Relaxed point defects in HfO2 (Pca21)

Each is one defect in a periodic cell, named by the atoms that it adds and removes. Nearby atoms may have rearranged, and its site needn't be the most stable one. Unless it was free, the lattice is the bulk crystal's, which may come from another functional.

One interstitial O atom (Hf16O33), relaxed in r2SCAN with the lattice free:
49
Lattice="4.8639 5.1934 4.6676 5.6979 5.1855 -5.5123 -21.1439 -10.3613 1.6976" pbc="T T T"
O 4.971 4.792 -4.305
O -5.483 -0.44 -3.518
O 0.751 2.103 -3.258
O -12.791 -4.278 -3.146
O -9.882 -3.051 -2.429
Hf -0.049 3.655 -2.179
Hf -2.722 1.523 -1.967
Hf -5.332 -1.527 -1.787
O 3.902 5.223 -1.612
Hf -10.642 -1.498 -1.325
O 6.757 7.806 -1.346
O -1.349 0.051 -1.194
Hf -13.269 -3.652 -1.109
O -3.994 -0.047 -1.011
Hf -15.957 -6.693 -0.895
O 1.44 2.671 -0.919
O -6.611 0.016 -0.824
O -1.196 2.55 -0.686
O -3.836 2.634 -0.482
O -11.94 -5.154 -0.388
O -6.445 -2.648 -0.292
Hf 5.472 6.255 -0.341
O -14.597 -5.224 -0.099
O -9.084 -2.546 -0.08
Hf 2.804 4.116 -0.123
Hf 0.139 1.068 0.037
O -11.745 -2.634 0.169
Hf -2.481 -1.08 0.283
Hf -5.117 1.066 0.487
O -17.045 -7.823 0.59
Hf -7.662 -1.14 0.669
O 4.674 4.732 0.746
Hf -10.386 -4.097 0.907
O 2.008 5.652 0.95
Hf -13.042 -6.264 1.122
O -3.283 0.451 1.369
O -5.785 -0.56 1.537
O 2.917 3.171 1.696
O 0.372 2.147 1.766
O -2.317 3.016 2.007
O -8.927 -0.042 2.05
O -13.824 -4.758 2.253
O -7.527 -2.23 2.408
O -10.244 -2.983 2.639
O -12.922 -2.159 2.875
Hf -3.143 1.501 3.113
Hf -13.704 -3.678 4.002
O -4.428 -0.019 4.094
O -14.981 -5.209 4.992
